Relaxed crystal structures

In2Ti4N3 (R-3m), no spin, relaxed in r2SCAN:
{"group": "R-3m", "cell": {"a": 3.053, "c": 44.021}, "sites": [["N", "3a", 0, 0, 0], ["Ti", "6c", 0, 0, 0.3614], ["N", "6c", 0, 0, 0.7221], ["Ti", "6c", 0, 0, 0.0802], ["In", "6c", 0, 0, 0.4676]]}

In2Ti4N3 (R-3m), relaxed in LDA:
{"group": "R-3m", "cell": {"a": 3.006, "c": 43.26}, "sites": [["N", "3a", 0, 0, 0], ["Ti", "6c", 0, 0, 0.3614], ["N", "6c", 0, 0, 0.7224], ["Ti", "6c", 0, 0, 0.0803], ["In", "6c", 0, 0, 0.4677]]}

In2Nb4N3 (R-3m), relaxed in r2SCAN:
{"group": "R-3m", "cell": {"a": 3.028, "c": 47.699}, "sites": [["N", "3a", 0, 0, 0], ["Nb", "6c", 0, 0, 0.3625], ["N", "6c", 0, 0, 0.0571], ["Nb", "6c", 0, 0, 0.7527], ["In", "6c", 0, 0, 0.4702]]}

In2Zr9N9 (I4/mmm), relaxed in r2SCAN:
{"group": "I4/mmm", "cell": {"a": 3.22, "c": 53.164}, "sites": [["N", "2a", 0, 0, 0], ["Zr", "4e", 0, 0, 0.0431], ["N", "4e", 0, 0, 0.0862], ["Zr", "4e", 0, 0, 0.1296], ["N", "4e", 0, 0, 0.1715], ["In", "4e", 0, 0, 0.2233], ["Zr", "2b", 0, 0, 0.5], ["N", "4e", 0, 0, 0.4565], ["Zr", "4e", 0, 0, 0.4133], ["N", "4e", 0, 0, 0.3687], ["Zr", "4e", 0, 0, 0.3259]]}

In2Zr9N9 (I4/mmm), no spin, relaxed in r2SCAN:
{"group": "I4/mmm", "cell": {"a": 3.219, "c": 54.083}, "sites": [["Zr", "2a", 0, 0, 0], ["N", "4e", 0, 0, 0.0429], ["Zr", "4e", 0, 0, 0.0855], ["N", "4e", 0, 0, 0.129], ["Zr", "4e", 0, 0, 0.1707], ["In", "4e", 0, 0, 0.2286], ["N", "2b", 0, 0, 0.5], ["Zr", "4e", 0, 0, 0.4577], ["N", "4e", 0, 0, 0.4155], ["Zr", "4e", 0, 0, 0.3726], ["N", "4e", 0, 0, 0.3309]]}

In2Ti3N4 (P-3m1), relaxed in LDA:
{"group": "P-3m1", "cell": {"a": 2.989, "c": 14.268}, "sites": [["Ti", "1a", 0, 0, 0], ["N", "2d", "1/3", "2/3", 0.0835], ["Ti", "2d", "2/3", "1/3", 0.1728], ["N", "2c", 0, 0, 0.2407], ["In", "2c", 0, 0, 0.3924]]}

In2Ti8N9 (P-3m1), no spin, relaxed in r2SCAN:
{"group": "P-3m1", "cell": {"a": 3.017, "c": 26.765}, "sites": [["N", "1a", 0, 0, 0], ["Ti", "2d", "2/3", "1/3", 0.0449], ["N", "2d", "1/3", "2/3", 0.0907], ["Ti", "2c", 0, 0, 0.1367], ["N", "2d", "2/3", "1/3", 0.1813], ["Ti", "2d", "1/3", "2/3", 0.226], ["N", "2c", 0, 0, 0.2718], ["Ti", "2d", "2/3", "1/3", 0.3211], ["N", "2d", "1/3", "2/3", 0.3565], ["In", "2d", "1/3", "2/3", 0.4403]]}

In2Ti8N7 (P-6m2), relaxed in LDA:
{"group": "P-6m2", "cell": {"a": 2.959, "c": 24.577}, "sites": [["N", "1a", 0, 0, 0], ["Ti", "2h", "1/3", "2/3", 0.0536], ["N", "2i", "2/3", "1/3", 0.1006], ["Ti", "2g", 0, 0, 0.1475], ["N", "2h", "1/3", "2/3", 0.2014], ["Ti", "2g", 0, 0, 0.2543], ["N", "2i", "2/3", "1/3", 0.3028], ["Ti", "2h", "1/3", "2/3", 0.3471], ["In", "2g", 0, 0, 0.443]]}

InTi4N5 (C2/m), relaxed in r2SCAN:
{"group": "C2/m", "cell": {"a": 5.196, "b": 8.995, "c": 28.918, "beta": 90.05}, "sites": [["Ti", "4g", 0, 0.3327, 0], ["N", "4i", 0.3464, 0, 0.0425], ["N", "8j", 0.3246, 0.326, 0.0428], ["Ti", "4i", 0.6656, 0, 0.0833], ["Ti", "8j", 0.6666, 0.3404, 0.0833], ["N", "4i", -0.0131, 0, 0.1234], ["N", "8j", 0.0069, 0.3268, 0.123], ["Ti", "8j", 0.332, 0.3332, 0.166], ["N", "4i", 0.6771, 0, 0.2091], ["N", "8j", 0.6603, 0.3281, 0.209], ["Ti", "4i", 0.0096, 0, 0.2477], ["Ti", "8j", -0.0045, 0.3384, 0.2477], ["N", "4i", 0.333, 0, 0.2916], ["N", "8j", 0.3331, 0.3335, 0.291], ["Ti", "4i", 0.6667, 0, 0.3366], ["Ti", "8j", 0.6665, 0.3333, 0.3364], ["N", "4i", -0.0003, 0, 0.3698], ["N", "8j", 0, 0.3331, 0.3698], ["In", "4i", -0.0011, 0, 0.4465], ["In", "8j", -0.001, 0.3333, 0.4464]]}

Mn5In2N5 (I4/mmm), relaxed in r2SCAN:
{"group": "I4/mmm", "cell": {"a": 2.912, "c": 35.121}, "sites": [["Mn", "2a", 0, 0, 0], ["N", "4e", 0, 0, 0.0585], ["Mn", "4e", 0, 0, 0.1236], ["In", "4e", 0, 0, 0.2115], ["N", "2b", 0, 0, 0.5], ["Mn", "4e", 0, 0, 0.4391], ["N", "4e", 0, 0, 0.381]]}

InTi4N5 (P-31m), relaxed in r2SCAN:
{"group": "P-31m", "cell": {"a": 5.202, "c": 28.904}, "sites": [["Ti", "2c", "1/3", "2/3", 0], ["N", "6k", 0.3458, 0, 0.0428], ["Ti", "6k", 0.6798, 0, 0.0819], ["N", "2e", 0, 0, 0.1251], ["N", "4h", "1/3", "2/3", 0.1248], ["Ti", "6k", 0.3218, 0, 0.1675], ["N", "6k", 0.6522, 0, 0.2069], ["Ti", "4h", "1/3", "2/3", 0.2509], ["N", "6k", 0.356, 0, 0.2921], ["Ti", "6k", 0.6686, 0, 0.3361], ["N", "2e", 0, 0, 0.3691], ["N", "4h", "1/3", "2/3", 0.3699], ["In", "2e", 0, 0, 0.4454], ["In", "4h", "1/3", "2/3", 0.4457]]}

InTi4N5 (R-3m), relaxed in r2SCAN:
{"group": "R-3m", "cell": {"a": 3.047, "c": 37.729}, "sites": [["In", "3a", 0, 0, 0], ["N", "6c", 0, 0, 0.7049], ["Ti", "6c", 0, 0, 0.4053], ["N", "6c", 0, 0, 0.1026], ["Ti", "6c", 0, 0, 0.8005], ["N", "3b", 0, 0, 0.5]]}
